Relaxed structures: MgZn

In MgZn, every Zn atom was replaced by Al, Cu or Ga. Each began in the structure of MgZn, and the atoms and the lattice relaxed within its symmetry.

MgZn (Cmcm), relaxed in PBEsol (our DFT code):
{"group": "Cmcm", "cell": {"a": 3.138, "b": 10.372, "c": 4.318}, "sites": [["Mg", "4c", 0, 0.1627, 0.75], ["Zn", "4c", 0, 0.4333, 0.75]]}

MgZn (Cmcm), relaxed in LDA (VASP):
{"group": "Cmcm", "cell": {"a": 3.101, "b": 10.217, "c": 4.255}, "sites": [["Mg", "4c", 0, 0.162, 0.75], ["Zn", "4c", 0, 0.4329, 0.75]]}

MgZn (Cmcm), relaxed in r2SCAN (our DFT code):
{"group": "Cmcm", "cell": {"a": 3.141, "b": 10.409, "c": 4.334}, "sites": [["Mg", "4c", 0, 0.1629, 0.75], ["Zn", "4c", 0, 0.4337, 0.75]]}

MgZn (Cmcm), relaxed in MS0 (VASP):
{"group": "Cmcm", "cell": {"a": 3.149, "b": 10.422, "c": 4.335}, "sites": [["Mg", "4c", 0, 0.162, 0.75], ["Zn", "4c", 0, 0.434, 0.75]]}

MgAl (Cmcm), relaxed in PBEsol (our DFT code):
{"group": "Cmcm", "cell": {"a": 2.968, "b": 11.046, "c": 4.704}, "sites": [["Al", "4c", 0, 0.4336, 0.75], ["Mg", "4c", 0, 0.1699, 0.75]]}

MgAl (Cmcm), relaxed in LDA (VASP):
{"group": "Cmcm", "cell": {"a": 2.942, "b": 10.94, "c": 4.664}, "sites": [["Al", "4c", 0, 0.4332, 0.75], ["Mg", "4c", 0, 0.1698, 0.75]]}

MgAl (Cmcm), relaxed in r2SCAN (our DFT code):
{"group": "Cmcm", "cell": {"a": 2.976, "b": 11.035, "c": 4.683}, "sites": [["Al", "4c", 0, 0.4337, 0.75], ["Mg", "4c", 0, 0.1696, 0.75]]}

MgAl (Cmcm), relaxed in MS0 (VASP) (doubtful: it relaxed to a cell whose proportions differ from the given one's by over 8%):
{"group": "Cmcm", "cell": {"a": 3.22, "b": 10.984, "c": 4.467}, "sites": [["Al", "4c", 0, 0.4338, 0.75], ["Mg", "4c", 0, 0.17, 0.75]]}

MgCu (Cmcm), unstable to distortion according to a learned potential, relaxed in PBEsol (our DFT code):
{"group": "Cmcm", "cell": {"a": 2.972, "b": 10.113, "c": 4.167}, "sites": [["Cu", "4c", 0, 0.4336, 0.75], ["Mg", "4c", 0, 0.158, 0.75]]}

MgCu (Cmcm), unstable to distortion according to a learned potential, relaxed in LDA (VASP):
{"group": "Cmcm", "cell": {"a": 2.942, "b": 9.978, "c": 4.109}, "sites": [["Cu", "4c", 0, 0.4331, 0.75], ["Mg", "4c", 0, 0.1576, 0.75]]}

MgCu (Cmcm), unstable to distortion according to a learned potential, relaxed in r2SCAN (our DFT code):
{"group": "Cmcm", "cell": {"a": 2.979, "b": 10.172, "c": 4.174}, "sites": [["Cu", "4c", 0, 0.4341, 0.75], ["Mg", "4c", 0, 0.1586, 0.75]]}

MgCu (Cmcm), unstable to distortion according to a learned potential, relaxed in MS0 (VASP):
{"group": "Cmcm", "cell": {"a": 2.992, "b": 10.051, "c": 4.171}, "sites": [["Cu", "4c", 0, 0.4335, 0.75], ["Mg", "4c", 0, 0.1563, 0.75]]}

MgGa (Cmcm), unstable to distortion according to a learned potential, relaxed in PBEsol (our DFT code):
{"group": "Cmcm", "cell": {"a": 3.3, "b": 10.554, "c": 4.338}, "sites": [["Ga", "4c", 0, 0.4259, 0.75], ["Mg", "4c", 0, 0.1608, 0.75]]}

MgGa (Cmcm), unstable to distortion according to a learned potential, relaxed in MS0 (VASP):
{"group": "Cmcm", "cell": {"a": 3.268, "b": 10.572, "c": 4.408}, "sites": [["Ga", "4c", 0, 0.4252, 0.75], ["Mg", "4c", 0, 0.1599, 0.75]]}

MgCu (Cmcm), held on the lattice of MgZn, relaxed in PBEsol (our DFT code):
{"group": "Cmcm", "cell": {"a": 3.138, "b": 10.373, "c": 4.318}, "sites": [["Cu", "4c", 0, 0.4362, 0.75], ["Mg", "4c", 0, 0.154, 0.75]]}

MgCu (Cmcm), held on the lattice of MgZn, relaxed in LDA (VASP):
{"group": "Cmcm", "cell": {"a": 3.1, "b": 10.219, "c": 4.255}, "sites": [["Cu", "4c", 0, 0.4356, 0.75], ["Mg", "4c", 0, 0.1535, 0.75]]}

MgCu (Cmcm), held on the lattice of MgZn, relaxed in r2SCAN (our DFT code):
{"group": "Cmcm", "cell": {"a": 3.142, "b": 10.408, "c": 4.333}, "sites": [["Cu", "4c", 0, 0.4368, 0.75], ["Mg", "4c", 0, 0.1549, 0.75]]}

MgCu (Cmcm), held on the lattice of MgZn, relaxed in MS0 (VASP):
{"group": "Cmcm", "cell": {"a": 3.15, "b": 10.419, "c": 4.335}, "sites": [["Cu", "4c", 0, 0.4372, 0.75], ["Mg", "4c", 0, 0.1524, 0.75]]}
